Relaxed surfaces of ZnAl4 (R-3m)

Miller indices refer to the conventional cell with roughly a = 2.8 Å, c = 35.8 Å. A slab's termination, or an adsorbate's site, needn't be the most stable one. Unless it was free, the lattice is the bulk crystal's, which may come from another functional.

A (0001) slab with O added as an adsorbate (Al16OZn4), relaxed in r2SCAN with the first 12 atoms held:
21
Lattice="5.632 0 0 -2.816 4.8774 0 0 0 23.1186" pbc="T T F"
Zn 0 0 5.705
Zn 2.816 0 5.705
Zn -1.408 2.439 5.705
Zn 1.408 2.439 5.705
Al 1.408 0.813 7.947
Al 4.224 0.813 7.947
Al 0 3.252 7.947
Al 2.816 3.252 7.947
Al 0 1.626 10.263
Al 2.816 1.626 10.263
Al -1.408 4.065 10.263
Al 1.408 4.065 10.263
Al 1.407 2.438 12.574
Al -1.409 2.46 12.591
Al -2.798 4.866 12.591
Al -0.021 4.865 12.592
Al 4.223 0.812 14.783
Al 1.408 0.866 15.015
Al 0.046 3.225 15.015
Al 2.774 3.228 15.009
O -1.406 4.066 15.768

A (0001) slab with O added as an adsorbate (Al16OZn4), relaxed in r2SCAN with the first 12 atoms held:
21
Lattice="5.632 0 0 -2.816 4.8774 0 0 0 23.1186" pbc="T T F"
Zn 0 0 5.705
Zn 2.816 0 5.705
Zn -1.408 2.439 5.705
Zn 1.408 2.439 5.705
Al 1.408 0.813 7.947
Al 4.224 0.813 7.947
Al 0 3.252 7.947
Al 2.816 3.252 7.947
Al 0 1.626 10.263
Al 2.816 1.626 10.263
Al -1.408 4.065 10.263
Al 1.408 4.065 10.263
Al 2.816 0 12.523
Al 0 0.012 12.619
Al -1.398 2.433 12.619
Al 1.398 2.433 12.619
Al 2.816 3.252 14.852
Al 1.355 0.843 15.026
Al 4.277 0.843 15.026
Al 0 3.191 15.026
O 2.816 0 15.77
